Relaxed structures: P21/c MoO2(100) on R-3m PdCoO2(0001)

1 cell of MoO2(100) on 4 of PdCoO2(0001), with [010] along [10-10]; the film is strained by +0.3% and +0.0% in the plane and −0.1% along its normal. The learned potential PET-MAD placed the film on the substrate, for up to three pairs of terminations. DFT then relaxed up to 6 Å on each side of the interface, with the rest of the substrate held and the rest of the film rigid, and the same atoms of each slab alone.

The interface (8 Co, 12 Mo, 40 O and 8 Pd atoms), relaxed in r2SCAN+rVV10:
68
Lattice="0 4.8792 0 -5.634 0 0 0 0 38.4" pbc="T T F"
O -4.225 0.821 6.791
O -1.407 0.821 6.791
O -5.633 3.26 6.791
O -2.816 3.26 6.791
Co -2.817 1.634 7.658
Co 0 1.634 7.658
Co -4.226 4.073 7.658
Co -1.409 4.073 7.658
O -5.633 0.007 8.644
O -2.816 0.007 8.644
O -4.224 2.447 8.644
O -1.407 2.447 8.644
Pd -5.631 0.003 10.608
Pd -2.814 0.003 10.608
Pd -4.223 2.442 10.608
Pd -1.406 2.442 10.608
O -2.821 0.003 12.597
O -0.005 0 12.599
O -4.231 2.44 12.599
O -1.413 2.44 12.599
Co -4.23 0.822 13.561
Co -1.414 0.823 13.562
Co -2.823 3.247 13.557
Co -0.006 3.245 13.56
O -2.823 1.635 14.518
O -0.005 1.623 14.517
O -4.231 4.067 14.513
O -1.416 4.066 14.514
Pd -1.434 4.027 16.494
Pd -4.251 4.098 16.494
Pd -2.816 1.543 16.746
Pd -5.632 1.707 16.745
O -1.406 3.949 18.476
O -4.223 4.178 18.476
Mo -2.657 0.381 19.08
Mo -5.475 2.866 19.083
O -1.114 1.498 19.729
O -3.93 1.751 19.728
O -0.27 3.9 20.795
O -3.087 4.23 20.795
Mo -1.523 0.442 21.336
Mo -4.34 2.807 21.335
O -5.452 1.364 22.114
O -2.637 1.886 22.112
O -4.297 3.801 23.162
O -1.48 4.327 23.162
Mo -5.42 0.364 23.915
Mo -2.607 2.886 23.914
O -3.851 1.465 24.477
O -1.045 1.78 24.474
O -3.039 3.901 25.557
O -0.23 4.217 25.554
Mo -4.297 0.442 26.117
Mo -1.479 2.801 26.114
O -2.603 1.356 26.902
O -5.42 1.886 26.905
O -1.417 3.811 27.944
O -4.234 4.31 27.942
Mo -2.561 0.323 28.693
Mo -5.378 2.915 28.694
O -0.99 1.47 29.248
O -3.808 1.769 29.244
O -0.122 3.926 30.404
O -2.941 4.193 30.399
Mo -1.404 0.559 30.863
Mo -4.223 2.676 30.861
O -5.46 1.506 31.602
O -2.642 1.735 31.6

The strained slab of P21/c MoO2(100) alone (12 Mo and 24 O atoms), relaxed in r2SCAN+rVV10:
36
Lattice="0 4.8792 0 -5.634 0 0 0 0 26.88" pbc="T T F"
O -1.476 3.937 6.874
O -4.293 4.203 6.874
Mo -2.659 0.258 7.622
Mo -5.477 3.003 7.621
O -1.131 1.488 8.063
O -3.948 1.772 8.063
O -0.284 3.914 9.227
O -3.101 4.225 9.228
Mo -1.528 0.483 9.772
Mo -4.345 2.778 9.771
O -5.487 1.368 10.518
O -2.671 1.895 10.515
O -4.319 3.795 11.571
O -1.499 4.341 11.569
Mo -5.437 0.369 12.339
Mo -2.624 2.891 12.338
O -3.868 1.47 12.901
O -1.062 1.786 12.898
O -3.056 3.906 13.981
O -0.247 4.223 13.978
Mo -4.314 0.447 14.541
Mo -1.496 2.807 14.538
O -2.62 1.361 15.326
O -5.437 1.891 15.329
O -1.434 3.817 16.368
O -4.252 4.315 16.366
Mo -2.578 0.329 17.117
Mo -5.396 2.92 17.119
O -1.008 1.476 17.673
O -3.825 1.774 17.668
O -0.14 3.932 18.829
O -2.958 4.199 18.823
Mo -1.421 0.565 19.287
Mo -4.24 2.682 19.285
O -5.477 1.511 20.026
O -2.659 1.741 20.024

The interface (8 Co, 12 Mo, 40 O and 8 Pd atoms), relaxed in r2SCAN+rVV10:
68
Lattice="0 4.8792 0 -5.634 0 0 0 0 38.4" pbc="T T F"
Pd -5.624 0.014 6.923
Pd -2.807 0.014 6.923
Pd -4.216 2.454 6.923
Pd -1.399 2.454 6.923
O -2.819 0.003 8.988
O -0.002 0.003 8.988
O -4.228 2.442 8.988
O -1.411 2.442 8.988
Co -4.229 0.815 9.926
Co -1.411 0.815 9.926
Co -2.82 3.255 9.926
Co -0.003 3.255 9.926
O -2.82 1.629 10.881
O -0.003 1.629 10.881
O -4.228 4.068 10.881
O -1.411 4.068 10.881
Pd -2.809 1.615 12.894
Pd -0.013 1.642 12.876
Pd -1.419 4.042 12.888
Pd -4.21 4.074 12.871
O -0.025 1.652 14.848
O -4.189 4.072 14.836
O -2.791 1.604 14.889
O -1.434 4.024 14.875
Co -4.237 2.428 15.801
Co -5.609 4.865 15.762
Co -1.398 2.441 15.866
Co -2.83 4.871 15.85
O -4.247 0.793 16.72
O -5.609 3.299 16.704
O -1.307 0.719 16.839
O -2.921 3.28 16.891
O -5.398 2.101 18.632
O -2.657 1.53 18.689
Mo -0.919 0.82 18.919
Mo -3.638 3.019 18.969
O -1.988 4.052 19.536
O -4.84 4.53 19.542
O -1.231 1.611 20.747
O -4.076 2.116 20.764
Mo -5.264 0.594 21.221
Mo -2.453 3.139 21.219
O -0.702 4.016 21.973
O -3.527 4.604 21.962
O -2.402 2.159 23.039
O -5.215 1.579 23.059
Mo -3.506 0.687 23.792
Mo -0.685 3.045 23.793
O -4.75 4.146 24.355
O -1.944 4.461 24.352
O -3.938 1.702 25.435
O -1.129 2.019 25.432
Mo -2.378 0.603 25.992
Mo -5.196 3.122 25.995
O -3.502 4.036 26.78
O -0.685 4.567 26.783
O -2.316 1.613 27.822
O -5.133 2.112 27.82
Mo -0.643 0.717 28.572
Mo -3.46 3.004 28.571
O -1.889 4.151 29.126
O -4.707 4.45 29.122
O -1.022 1.728 30.282
O -3.84 1.995 30.277
Mo -5.122 0.478 30.739
Mo -2.303 3.24 30.741
O -0.725 4.186 31.48
O -3.541 4.416 31.478
